Relaxed surfaces of Bi2Ta6O19 (P63/mcm)

Miller indices refer to the conventional cell with roughly a = 6.3 Å, c = 20.6 Å. A slab's termination, or an adsorbate's site, needn't be the most stable one. Unless it was free, the lattice is the bulk crystal's, which may come from another functional.

A (10-10) slab (8 Bi, 76 O and 24 Ta atoms), relaxed in RPBE with the first 40 atoms held:
108
Lattice="6.3823 0 0 0 20.68 0 0 0 24.8595" pbc="T T F"
O 3.952 3.208 10.985
O 3.952 7.132 10.985
O 2.43 13.548 10.985
O 2.43 17.472 10.985
Bi 0 0 11.509
O 0 3.13 11.509
O 0 7.21 11.509
Bi 0 10.34 11.509
O 0 13.47 11.509
O 0 17.55 11.509
Ta 2.069 3.258 11.61
Ta 2.069 7.082 11.61
Ta 4.314 13.598 11.61
Ta 4.314 17.422 11.61
O 1.937 5.17 11.838
O 4.445 15.51 11.838
O 1.912 1.219 11.882
O 1.912 9.121 11.882
O 4.471 11.559 11.882
O 4.471 19.461 11.882
O 5.103 1.219 12.977
O 5.128 5.17 13.022
O 5.103 9.121 12.977
O 1.279 11.559 12.977
O 1.254 15.51 13.022
O 1.279 19.461 12.977
Ta 5.26 3.258 13.249
Ta 5.26 7.082 13.249
Ta 1.123 13.598 13.249
Ta 1.123 17.422 13.249
Bi 3.191 0 13.351
O 3.191 3.13 13.351
O 3.191 7.21 13.351
Bi 3.191 10.34 13.351
O 3.191 13.47 13.351
O 3.191 17.55 13.351
O 0.761 3.208 13.875
O 0.761 7.132 13.875
O 5.621 13.548 13.875
O 5.621 17.472 13.875
O 1.775 1.561 7.144
O 2.08 5.17 7.101
O 1.775 8.779 7.144
O 4.607 11.901 7.144
O 4.303 15.51 7.101
O 4.607 19.119 7.144
Bi 0 0 7.819
Ta 1.96 3.313 7.819
O 6.347 3.361 7.807
Ta 1.96 7.027 7.819
O 6.347 6.979 7.807
Bi 0 10.34 7.819
O 0.035 13.701 7.807
Ta 4.422 13.653 7.819
O 0.035 17.319 7.807
Ta 4.422 17.367 7.819
O 3.847 3.185 8.348
O 3.847 7.155 8.348
O 2.536 13.525 8.348
O 2.536 17.495 8.348
O 5.737 1.21 9.508
Ta 5.375 3.265 9.535
Ta 5.375 7.075 9.535
O 5.737 9.13 9.508
O 0.646 11.55 9.508
Ta 1.008 13.605 9.535
Ta 1.008 17.415 9.535
O 0.646 19.47 9.508
O 1.628 3.252 9.693
O 5.596 5.17 9.701
O 1.628 7.088 9.693
O 4.755 13.592 9.693
O 0.787 15.51 9.701
O 4.755 17.428 9.693
O 4.819 3.252 15.166
O 2.405 5.17 15.158
O 4.819 7.088 15.166
O 1.564 13.592 15.166
O 3.978 15.51 15.158
O 1.564 17.428 15.166
Ta 2.184 3.265 15.325
Ta 2.184 7.075 15.325
Ta 4.199 13.605 15.325
Ta 4.199 17.415 15.325
O 2.546 1.21 15.352
O 2.546 9.13 15.352
O 3.837 11.55 15.352
O 3.837 19.47 15.352
O 0.656 3.185 16.512
O 0.656 7.155 16.512
O 5.727 13.525 16.512
O 5.727 17.495 16.512
Bi 3.191 0 17.04
Ta 5.151 3.313 17.04
Ta 5.151 7.027 17.04
Bi 3.191 10.34 17.04
Ta 1.231 13.653 17.04
Ta 1.231 17.367 17.04
O 3.156 3.361 17.053
O 3.156 6.979 17.053
O 3.226 13.701 17.053
O 3.226 17.319 17.053
O 4.966 1.561 17.715
O 4.966 8.779 17.715
O 1.416 11.901 17.715
O 1.416 19.119 17.715
O 5.271 5.17 17.759
O 1.111 15.51 17.759

A (10-10) slab with O added as an adsorbate (8 Bi, 77 O and 24 Ta atoms), relaxed in RPBE with the first 74 atoms held:
109
Lattice="6.3823 0 0 0 20.68 0 0 0 24.8595" pbc="T T F"
O 1.775 1.561 5.894
O 2.08 5.17 5.851
O 1.775 8.779 5.894
O 4.607 11.901 5.894
O 4.303 15.51 5.851
O 4.607 19.119 5.894
Bi 0 0 6.569
Ta 1.96 3.313 6.569
O 6.347 3.361 6.557
Ta 1.96 7.027 6.569
O 6.347 6.979 6.557
Bi 0 10.34 6.569
O 0.035 13.701 6.557
Ta 4.422 13.653 6.569
O 0.035 17.319 6.557
Ta 4.422 17.367 6.569
O 3.847 3.185 7.098
O 3.847 7.155 7.098
O 2.536 13.525 7.098
O 2.536 17.495 7.098
O 5.737 1.21 8.258
Ta 5.375 3.265 8.285
Ta 5.375 7.075 8.285
O 5.737 9.13 8.258
O 0.646 11.55 8.258
Ta 1.008 13.605 8.285
Ta 1.008 17.415 8.285
O 0.646 19.47 8.258
O 1.628 3.252 8.443
O 1.628 7.088 8.443
O 4.755 13.592 8.443
O 4.755 17.428 8.443
O 5.596 5.17 8.451
O 0.787 15.51 8.451
O 3.952 3.208 9.735
O 3.952 7.132 9.735
O 2.43 13.548 9.735
O 2.43 17.472 9.735
Bi 0 0 10.259
O 0 3.13 10.259
O 0 7.21 10.259
Bi 0 10.34 10.259
O 0 13.47 10.259
O 0 17.55 10.259
Ta 2.069 3.258 10.36
Ta 2.069 7.082 10.36
Ta 4.314 13.598 10.36
Ta 4.314 17.422 10.36
O 1.912 1.219 10.632
O 1.937 5.17 10.588
O 1.912 9.121 10.632
O 4.471 11.559 10.632
O 4.445 15.51 10.588
O 4.471 19.461 10.632
O 5.103 1.219 11.727
O 5.103 9.121 11.727
O 1.279 11.559 11.727
O 1.279 19.461 11.727
O 5.128 5.17 11.772
O 1.254 15.51 11.772
Ta 5.26 3.258 11.999
Ta 5.26 7.082 11.999
Ta 1.123 13.598 11.999
Ta 1.123 17.422 11.999
Bi 3.191 0 12.101
O 3.191 3.13 12.101
O 3.191 7.21 12.101
Bi 3.191 10.34 12.101
O 3.191 13.47 12.101
O 3.191 17.55 12.101
O 0.761 3.208 12.625
O 0.761 7.132 12.625
O 5.621 13.548 12.625
O 5.621 17.472 12.625
O 4.9 3.406 13.925
O 4.752 7.01 13.918
O 2.564 9.138 13.868
O 1.407 13.474 13.925
O 1.609 17.309 13.932
O 3.793 19.481 13.866
O 2.479 1.16 13.978
Ta 2.254 7.02 13.986
O 3.918 11.484 14.018
O 3.881 15.519 13.987
Ta 4.118 17.362 13.966
Ta 2.163 3.155 14.062
O 2.46 5.15 14.08
Ta 4.18 13.519 14.067
O 0.68 7.168 15.212
O 5.673 17.485 15.215
O 0.696 3.193 15.292
O 5.632 13.691 15.263
Ta 5.247 7.186 15.716
O 3.066 13.57 15.689
Ta 1.096 17.482 15.74
O 3.324 3.036 15.826
Ta 5.17 3.507 15.836
O 3.166 7.542 15.778
Bi 3.325 9.921 15.753
O 3.192 17.89 15.786
Bi 3.018 20.167 15.788
Ta 1.124 13.851 15.917
O 5.246 9.053 16.237
O 1.09 19.354 16.294
O 5.161 5.361 16.422
O 1.157 15.741 16.568
O 5.457 1.753 16.974
O 0.983 12.583 17.146
O 5.481 2.785 17.858

A (10-10) slab with O added as an adsorbate (8 Bi, 77 O and 24 Ta atoms), relaxed in RPBE with the first 74 atoms held:
109
Lattice="6.3823 0 0 0 20.68 0 0 0 24.8595" pbc="T T F"
O 1.775 1.561 5.894
O 2.08 5.17 5.851
O 1.775 8.779 5.894
O 4.607 11.901 5.894
O 4.303 15.51 5.851
O 4.607 19.119 5.894
Bi 0 0 6.569
Ta 1.96 3.313 6.569
O 6.347 3.361 6.557
Ta 1.96 7.027 6.569
O 6.347 6.979 6.557
Bi 0 10.34 6.569
O 0.035 13.701 6.557
Ta 4.422 13.653 6.569
O 0.035 17.319 6.557
Ta 4.422 17.367 6.569
O 3.847 3.185 7.098
O 3.847 7.155 7.098
O 2.536 13.525 7.098
O 2.536 17.495 7.098
O 5.737 1.21 8.258
Ta 5.375 3.265 8.285
Ta 5.375 7.075 8.285
O 5.737 9.13 8.258
O 0.646 11.55 8.258
Ta 1.008 13.605 8.285
Ta 1.008 17.415 8.285
O 0.646 19.47 8.258
O 1.628 3.252 8.443
O 1.628 7.088 8.443
O 4.755 13.592 8.443
O 4.755 17.428 8.443
O 5.596 5.17 8.451
O 0.787 15.51 8.451
O 3.952 3.208 9.735
O 3.952 7.132 9.735
O 2.43 13.548 9.735
O 2.43 17.472 9.735
Bi 0 0 10.259
O 0 3.13 10.259
O 0 7.21 10.259
Bi 0 10.34 10.259
O 0 13.47 10.259
O 0 17.55 10.259
Ta 2.069 3.258 10.36
Ta 2.069 7.082 10.36
Ta 4.314 13.598 10.36
Ta 4.314 17.422 10.36
O 1.912 1.219 10.632
O 1.937 5.17 10.588
O 1.912 9.121 10.632
O 4.471 11.559 10.632
O 4.445 15.51 10.588
O 4.471 19.461 10.632
O 5.103 1.219 11.727
O 5.103 9.121 11.727
O 1.279 11.559 11.727
O 1.279 19.461 11.727
O 5.128 5.17 11.772
O 1.254 15.51 11.772
Ta 5.26 3.258 11.999
Ta 5.26 7.082 11.999
Ta 1.123 13.598 11.999
Ta 1.123 17.422 11.999
Bi 3.191 0 12.101
O 3.191 3.13 12.101
O 3.191 7.21 12.101
Bi 3.191 10.34 12.101
O 3.191 13.47 12.101
O 3.191 17.55 12.101
O 0.761 3.208 12.625
O 0.761 7.132 12.625
O 5.621 13.548 12.625
O 5.621 17.472 12.625
Ta 2.228 3.192 13.891
O 4.784 7.023 13.914
O 1.465 13.467 13.921
O 1.619 17.356 13.94
O 2.617 9.134 13.993
O 3.822 15.554 13.996
Ta 4.128 17.407 13.977
O 3.766 19.473 13.952
O 4.735 3.358 14.067
O 2.502 5.139 14.123
Ta 2.247 7.054 14.062
O 3.974 11.528 14.053
Ta 4.168 13.612 14.07
O 2.594 1.342 14.217
O 0.682 7.226 15.215
O 5.657 13.823 15.22
O 5.684 17.494 15.221
O 1.004 3.25 15.447
Ta 5.186 7.263 15.729
Bi 3.35 10.245 15.708
O 3.124 13.535 15.747
Ta 5.559 3.675 15.79
O 3.199 7.309 15.827
Ta 1.111 17.473 15.755
O 3.212 17.836 15.844
Ta 1.158 13.841 15.876
Bi 3.105 20.093 15.919
O 5.155 9.144 16.161
O 1.134 19.327 16.367
O 5.302 5.449 16.523
O 1.183 15.728 16.565
O 4.847 2.482 16.874
O 0.948 12.491 17.012
O 2.135 3.507 19.019
O 2.811 4.471 19.331

A (10-10) slab with CO added as an adsorbate (8 Bi, 1 C, 77 O and 24 Ta atoms), relaxed in RPBE with the first 74 atoms held:
110
Lattice="6.3823 0 0 0 20.68 0 0 0 24.8595" pbc="T T F"
O 1.775 1.561 5.894
O 2.08 5.17 5.851
O 1.775 8.779 5.894
O 4.607 11.901 5.894
O 4.303 15.51 5.851
O 4.607 19.119 5.894
Bi 0 0 6.569
Ta 1.96 3.313 6.569
O 6.347 3.361 6.557
Ta 1.96 7.027 6.569
O 6.347 6.979 6.557
Bi 0 10.34 6.569
O 0.035 13.701 6.557
Ta 4.422 13.653 6.569
O 0.035 17.319 6.557
Ta 4.422 17.367 6.569
O 3.847 3.185 7.098
O 3.847 7.155 7.098
O 2.536 13.525 7.098
O 2.536 17.495 7.098
O 5.737 1.21 8.258
Ta 5.375 3.265 8.285
Ta 5.375 7.075 8.285
O 5.737 9.13 8.258
O 0.646 11.55 8.258
Ta 1.008 13.605 8.285
Ta 1.008 17.415 8.285
O 0.646 19.47 8.258
O 1.628 3.252 8.443
O 1.628 7.088 8.443
O 4.755 13.592 8.443
O 4.755 17.428 8.443
O 5.596 5.17 8.451
O 0.787 15.51 8.451
O 3.952 3.208 9.735
O 3.952 7.132 9.735
O 2.43 13.548 9.735
O 2.43 17.472 9.735
Bi 0 0 10.259
O 0 3.13 10.259
O 0 7.21 10.259
Bi 0 10.34 10.259
O 0 13.47 10.259
O 0 17.55 10.259
Ta 2.069 3.258 10.36
Ta 2.069 7.082 10.36
Ta 4.314 13.598 10.36
Ta 4.314 17.422 10.36
O 1.912 1.219 10.632
O 1.937 5.17 10.588
O 1.912 9.121 10.632
O 4.471 11.559 10.632
O 4.445 15.51 10.588
O 4.471 19.461 10.632
O 5.103 1.219 11.727
O 5.103 9.121 11.727
O 1.279 11.559 11.727
O 1.279 19.461 11.727
O 5.128 5.17 11.772
O 1.254 15.51 11.772
Ta 5.26 3.258 11.999
Ta 5.26 7.082 11.999
Ta 1.123 13.598 11.999
Ta 1.123 17.422 11.999
Bi 3.191 0 12.101
O 3.191 3.13 12.101
O 3.191 7.21 12.101
Bi 3.191 10.34 12.101
O 3.191 13.47 12.101
O 3.191 17.55 12.101
O 0.761 3.208 12.625
O 0.761 7.132 12.625
O 5.621 13.548 12.625
O 5.621 17.472 12.625
O 4.797 3.345 13.92
O 4.763 6.981 13.923
O 2.583 9.115 13.883
O 3.903 11.458 13.95
O 1.393 13.449 13.925
O 3.854 15.461 13.916
O 1.444 17.552 13.917
O 2.572 1.227 14.03
O 2.502 5.183 14.013
Ta 2.233 7.052 13.976
Ta 4.155 13.502 14.049
Ta 4.137 17.325 14.034
O 3.958 19.533 13.966
Ta 2.204 3.26 14.074
O 0.68 7.057 15.221
O 5.625 17.289 15.23
O 0.657 3.243 15.251
O 5.609 13.575 15.267
Bi 3.396 0.053 15.673
Ta 5.25 7.009 15.738
O 3.049 13.5 15.676
O 3.093 17.567 15.697
O 3.175 3.186 15.845
Ta 5.143 3.241 15.775
O 3.151 7.497 15.797
Bi 3.392 9.773 15.825
Ta 1.091 13.698 15.932
Ta 1.103 17.311 15.887
O 5.099 1.317 16.061
O 5.149 5.208 16.427
O 5.27 8.853 16.379
O 1.082 15.51 16.658
O 0.961 18.747 16.949
O 1.011 12.347 17.096
C 6.05 3.08 18.159
O 0.188 2.999 19.164

A (10-10) slab with CO added as an adsorbate (8 Bi, 1 C, 77 O and 24 Ta atoms), relaxed in RPBE with the first 74 atoms held:
110
Lattice="6.3823 0 0 0 20.68 0 0 0 24.8595" pbc="T T F"
O 1.775 1.561 5.894
O 2.08 5.17 5.851
O 1.775 8.779 5.894
O 4.607 11.901 5.894
O 4.303 15.51 5.851
O 4.607 19.119 5.894
Bi 0 0 6.569
Ta 1.96 3.313 6.569
O 6.347 3.361 6.557
Ta 1.96 7.027 6.569
O 6.347 6.979 6.557
Bi 0 10.34 6.569
O 0.035 13.701 6.557
Ta 4.422 13.653 6.569
O 0.035 17.319 6.557
Ta 4.422 17.367 6.569
O 3.847 3.185 7.098
O 3.847 7.155 7.098
O 2.536 13.525 7.098
O 2.536 17.495 7.098
O 5.737 1.21 8.258
Ta 5.375 3.265 8.285
Ta 5.375 7.075 8.285
O 5.737 9.13 8.258
O 0.646 11.55 8.258
Ta 1.008 13.605 8.285
Ta 1.008 17.415 8.285
O 0.646 19.47 8.258
O 1.628 3.252 8.443
O 1.628 7.088 8.443
O 4.755 13.592 8.443
O 4.755 17.428 8.443
O 5.596 5.17 8.451
O 0.787 15.51 8.451
O 3.952 3.208 9.735
O 3.952 7.132 9.735
O 2.43 13.548 9.735
O 2.43 17.472 9.735
Bi 0 0 10.259
O 0 3.13 10.259
O 0 7.21 10.259
Bi 0 10.34 10.259
O 0 13.47 10.259
O 0 17.55 10.259
Ta 2.069 3.258 10.36
Ta 2.069 7.082 10.36
Ta 4.314 13.598 10.36
Ta 4.314 17.422 10.36
O 1.912 1.219 10.632
O 1.937 5.17 10.588
O 1.912 9.121 10.632
O 4.471 11.559 10.632
O 4.445 15.51 10.588
O 4.471 19.461 10.632
O 5.103 1.219 11.727
O 5.103 9.121 11.727
O 1.279 11.559 11.727
O 1.279 19.461 11.727
O 5.128 5.17 11.772
O 1.254 15.51 11.772
Ta 5.26 3.258 11.999
Ta 5.26 7.082 11.999
Ta 1.123 13.598 11.999
Ta 1.123 17.422 11.999
Bi 3.191 0 12.101
O 3.191 3.13 12.101
O 3.191 7.21 12.101
Bi 3.191 10.34 12.101
O 3.191 13.47 12.101
O 3.191 17.55 12.101
O 0.761 3.208 12.625
O 0.761 7.132 12.625
O 5.621 13.548 12.625
O 5.621 17.472 12.625
O 4.797 3.371 13.917
O 4.786 6.968 13.907
O 1.47 13.446 13.914
O 3.795 15.501 13.94
O 1.479 17.565 13.912
O 2.595 1.217 13.986
O 2.466 5.172 13.988
O 2.609 9.121 13.965
O 3.968 11.463 13.996
Ta 4.124 17.39 14.043
O 3.972 19.542 13.964
Ta 2.219 3.275 14.06
Ta 2.206 7.063 14.053
Ta 4.128 13.598 14.051
O 0.665 3.225 15.246
O 0.656 7.119 15.237
O 5.636 13.712 15.214
O 5.639 17.292 15.207
Bi 3.419 0.115 15.676
Ta 5.165 7.045 15.731
Bi 3.436 10.126 15.712
O 3.112 13.428 15.733
O 3.12 17.618 15.731
O 3.18 3.125 15.83
Ta 5.169 3.27 15.77
O 3.161 7.285 15.808
Ta 1.125 13.707 15.882
Ta 1.125 17.314 15.876
O 5.137 1.322 16.06
O 5.168 8.95 16.208
O 5.177 5.199 16.403
O 1.137 15.513 16.637
O 0.948 12.3 16.974
O 0.937 18.731 16.956
C 6.037 3.098 18.172
O 0.15 3.026 19.19

A (10-10) slab (8 Bi, 76 O and 24 Ta atoms), relaxed in RPBE with the first 74 atoms held:
108
Lattice="6.3823 0 0 0 20.68 0 0 0 24.8595" pbc="T T F"
O 1.775 1.561 5.894
O 2.08 5.17 5.851
O 1.775 8.779 5.894
O 4.607 11.901 5.894
O 4.303 15.51 5.851
O 4.607 19.119 5.894
Bi 0 0 6.569
Ta 1.96 3.313 6.569
O 6.347 3.361 6.557
Ta 1.96 7.027 6.569
O 6.347 6.979 6.557
Bi 0 10.34 6.569
O 0.035 13.701 6.557
Ta 4.422 13.653 6.569
O 0.035 17.319 6.557
Ta 4.422 17.367 6.569
O 3.847 3.185 7.098
O 3.847 7.155 7.098
O 2.536 13.525 7.098
O 2.536 17.495 7.098
O 5.737 1.21 8.258
Ta 5.375 3.265 8.285
Ta 5.375 7.075 8.285
O 5.737 9.13 8.258
O 0.646 11.55 8.258
Ta 1.008 13.605 8.285
Ta 1.008 17.415 8.285
O 0.646 19.47 8.258
O 1.628 3.252 8.443
O 1.628 7.088 8.443
O 4.755 13.592 8.443
O 4.755 17.428 8.443
O 5.596 5.17 8.451
O 0.787 15.51 8.451
O 3.952 3.208 9.735
O 3.952 7.132 9.735
O 2.43 13.548 9.735
O 2.43 17.472 9.735
Bi 0 0 10.259
O 0 3.13 10.259
O 0 7.21 10.259
Bi 0 10.34 10.259
O 0 13.47 10.259
O 0 17.55 10.259
Ta 2.069 3.258 10.36
Ta 2.069 7.082 10.36
Ta 4.314 13.598 10.36
Ta 4.314 17.422 10.36
O 1.912 1.219 10.632
O 1.937 5.17 10.588
O 1.912 9.121 10.632
O 4.471 11.559 10.632
O 4.445 15.51 10.588
O 4.471 19.461 10.632
O 5.103 1.219 11.727
O 5.103 9.121 11.727
O 1.279 11.559 11.727
O 1.279 19.461 11.727
O 5.128 5.17 11.772
O 1.254 15.51 11.772
Ta 5.26 3.258 11.999
Ta 5.26 7.082 11.999
Ta 1.123 13.598 11.999
Ta 1.123 17.422 11.999
Bi 3.191 0 12.101
O 3.191 3.13 12.101
O 3.191 7.21 12.101
Bi 3.191 10.34 12.101
O 3.191 13.47 12.101
O 3.191 17.55 12.101
O 0.761 3.208 12.625
O 0.761 7.132 12.625
O 5.621 13.548 12.625
O 5.621 17.472 12.625
O 5.02 3.156 13.932
O 4.771 6.972 13.929
O 2.581 9.152 13.855
O 1.354 13.497 13.934
O 1.612 17.311 13.929
O 3.801 19.492 13.853
O 2.457 1.153 13.99
O 2.485 5.18 13.99
Ta 2.263 7.027 13.972
O 3.926 11.492 13.989
O 3.901 15.519 13.99
Ta 4.119 17.367 13.972
Ta 2.194 3.175 14.065
Ta 4.19 13.514 14.066
O 0.702 7.17 15.211
O 5.68 17.514 15.211
O 0.77 3.339 15.291
O 5.608 13.675 15.296
O 3.365 3.222 15.649
O 3.009 13.562 15.641
Ta 5.278 7.179 15.735
Ta 1.105 17.523 15.735
O 3.185 7.566 15.774
Bi 3.343 9.877 15.773
O 3.198 17.908 15.773
Bi 3.041 20.221 15.771
Ta 5.286 3.55 15.951
Ta 1.091 13.895 15.956
O 5.272 9.05 16.264
O 1.111 19.396 16.26
O 5.228 5.434 16.575
O 1.152 15.779 16.576
O 5.409 2.344 17.236
O 0.973 12.7 17.251

A (10-10) slab with N added as an adsorbate (8 Bi, 1 N, 76 O and 24 Ta atoms), relaxed in RPBE with the first 74 atoms held:
109
Lattice="6.3823 0 0 0 20.68 0 0 0 24.8595" pbc="T T F"
O 1.775 1.561 5.894
O 2.08 5.17 5.851
O 1.775 8.779 5.894
O 4.607 11.901 5.894
O 4.303 15.51 5.851
O 4.607 19.119 5.894
Bi 0 0 6.569
Ta 1.96 3.313 6.569
O 6.347 3.361 6.557
Ta 1.96 7.027 6.569
O 6.347 6.979 6.557
Bi 0 10.34 6.569
O 0.035 13.701 6.557
Ta 4.422 13.653 6.569
O 0.035 17.319 6.557
Ta 4.422 17.367 6.569
O 3.847 3.185 7.098
O 3.847 7.155 7.098
O 2.536 13.525 7.098
O 2.536 17.495 7.098
O 5.737 1.21 8.258
Ta 5.375 3.265 8.285
Ta 5.375 7.075 8.285
O 5.737 9.13 8.258
O 0.646 11.55 8.258
Ta 1.008 13.605 8.285
Ta 1.008 17.415 8.285
O 0.646 19.47 8.258
O 1.628 3.252 8.443
O 1.628 7.088 8.443
O 4.755 13.592 8.443
O 4.755 17.428 8.443
O 5.596 5.17 8.451
O 0.787 15.51 8.451
O 3.952 3.208 9.735
O 3.952 7.132 9.735
O 2.43 13.548 9.735
O 2.43 17.472 9.735
Bi 0 0 10.259
O 0 3.13 10.259
O 0 7.21 10.259
Bi 0 10.34 10.259
O 0 13.47 10.259
O 0 17.55 10.259
Ta 2.069 3.258 10.36
Ta 2.069 7.082 10.36
Ta 4.314 13.598 10.36
Ta 4.314 17.422 10.36
O 1.912 1.219 10.632
O 1.937 5.17 10.588
O 1.912 9.121 10.632
O 4.471 11.559 10.632
O 4.445 15.51 10.588
O 4.471 19.461 10.632
O 5.103 1.219 11.727
O 5.103 9.121 11.727
O 1.279 11.559 11.727
O 1.279 19.461 11.727
O 5.128 5.17 11.772
O 1.254 15.51 11.772
Ta 5.26 3.258 11.999
Ta 5.26 7.082 11.999
Ta 1.123 13.598 11.999
Ta 1.123 17.422 11.999
Bi 3.191 0 12.101
O 3.191 3.13 12.101
O 3.191 7.21 12.101
Bi 3.191 10.34 12.101
O 3.191 13.47 12.101
O 3.191 17.55 12.101
O 0.761 3.208 12.625
O 0.761 7.132 12.625
O 5.621 13.548 12.625
O 5.621 17.472 12.625
Ta 2.228 3.321 13.864
O 4.809 7.298 13.9
O 1.554 13.495 13.912
O 3.909 15.485 13.944
Ta 4.125 17.335 13.948
O 2.465 9.174 14.004
O 1.628 17.253 13.96
O 4.837 3.446 14.12
Ta 2.216 7.113 14.08
O 3.823 11.529 14.091
Ta 4.198 13.544 14.091
O 2.637 5.215 14.162
O 3.65 19.345 14.196
O 2.672 1.677 14.493
O 0.684 7.156 15.24
O 5.676 17.412 15.234
O 5.715 13.501 15.255
O 0.891 3.583 15.45
Ta 5.167 7.401 15.743
Ta 5.513 3.757 15.834
Bi 3.113 10.307 15.765
Ta 1.241 13.52 15.779
O 3.206 13.642 15.809
Ta 1.071 17.161 15.779
O 3.207 7.359 15.852
O 3.223 17.395 15.94
O 5.198 9.16 16.288
Bi 3.232 19.493 16.289
O 1.349 11.781 16.433
O 5.276 5.457 16.516
O 1.064 15.407 16.538
O 1.204 18.886 16.674
O 5.577 2.09 17.211
O 3.688 3.044 17.213
N 4.364 2.119 17.718

A (10-10) slab with C added as an adsorbate (8 Bi, 1 C, 76 O and 24 Ta atoms), relaxed in RPBE with the first 74 atoms held:
109
Lattice="6.3823 0 0 0 20.68 0 0 0 24.8595" pbc="T T F"
O 1.775 1.561 5.894
O 2.08 5.17 5.851
O 1.775 8.779 5.894
O 4.607 11.901 5.894
O 4.303 15.51 5.851
O 4.607 19.119 5.894
Bi 0 0 6.569
Ta 1.96 3.313 6.569
O 6.347 3.361 6.557
Ta 1.96 7.027 6.569
O 6.347 6.979 6.557
Bi 0 10.34 6.569
O 0.035 13.701 6.557
Ta 4.422 13.653 6.569
O 0.035 17.319 6.557
Ta 4.422 17.367 6.569
O 3.847 3.185 7.098
O 3.847 7.155 7.098
O 2.536 13.525 7.098
O 2.536 17.495 7.098
O 5.737 1.21 8.258
Ta 5.375 3.265 8.285
Ta 5.375 7.075 8.285
O 5.737 9.13 8.258
O 0.646 11.55 8.258
Ta 1.008 13.605 8.285
Ta 1.008 17.415 8.285
O 0.646 19.47 8.258
O 1.628 3.252 8.443
O 1.628 7.088 8.443
O 4.755 13.592 8.443
O 4.755 17.428 8.443
O 5.596 5.17 8.451
O 0.787 15.51 8.451
O 3.952 3.208 9.735
O 3.952 7.132 9.735
O 2.43 13.548 9.735
O 2.43 17.472 9.735
Bi 0 0 10.259
O 0 3.13 10.259
O 0 7.21 10.259
Bi 0 10.34 10.259
O 0 13.47 10.259
O 0 17.55 10.259
Ta 2.069 3.258 10.36
Ta 2.069 7.082 10.36
Ta 4.314 13.598 10.36
Ta 4.314 17.422 10.36
O 1.912 1.219 10.632
O 1.937 5.17 10.588
O 1.912 9.121 10.632
O 4.471 11.559 10.632
O 4.445 15.51 10.588
O 4.471 19.461 10.632
O 5.103 1.219 11.727
O 5.103 9.121 11.727
O 1.279 11.559 11.727
O 1.279 19.461 11.727
O 5.128 5.17 11.772
O 1.254 15.51 11.772
Ta 5.26 3.258 11.999
Ta 5.26 7.082 11.999
Ta 1.123 13.598 11.999
Ta 1.123 17.422 11.999
Bi 3.191 0 12.101
O 3.191 3.13 12.101
O 3.191 7.21 12.101
Bi 3.191 10.34 12.101
O 3.191 13.47 12.101
O 3.191 17.55 12.101
O 0.761 3.208 12.625
O 0.761 7.132 12.625
O 5.621 13.548 12.625
O 5.621 17.472 12.625
Ta 4.143 13.301 13.927
Ta 4.143 17.719 13.927
Ta 2.239 3.28 13.96
O 4.736 3.331 13.962
O 4.736 7.009 13.962
Ta 2.239 7.06 13.96
O 1.693 13.504 14.014
O 1.693 17.516 14.014
O 2.586 1.305 14.103
O 2.57 5.17 14.091
O 2.586 9.035 14.103
O 3.876 11.513 14.185
O 3.956 15.51 14.202
O 3.876 19.507 14.185
O 0.676 3.316 15.229
O 0.676 7.024 15.229
O 5.552 13.383 15.27
O 5.552 17.637 15.27
C 3.436 15.51 15.414
Ta 5.262 3.365 15.775
Ta 5.262 6.975 15.775
Ta 0.954 13.703 15.832
Ta 0.954 17.317 15.832
O 3.15 3.047 15.937
O 3.15 7.293 15.937
O 3.196 14.359 15.926
O 3.196 16.662 15.926
Bi 3.215 0.868 16.117
Bi 3.215 9.472 16.117
O 5.235 1.587 16.513
O 5.196 5.17 16.549
O 5.235 8.753 16.513
O 0.751 15.51 16.571
O 1.372 12.342 16.881
O 1.372 18.678 16.881
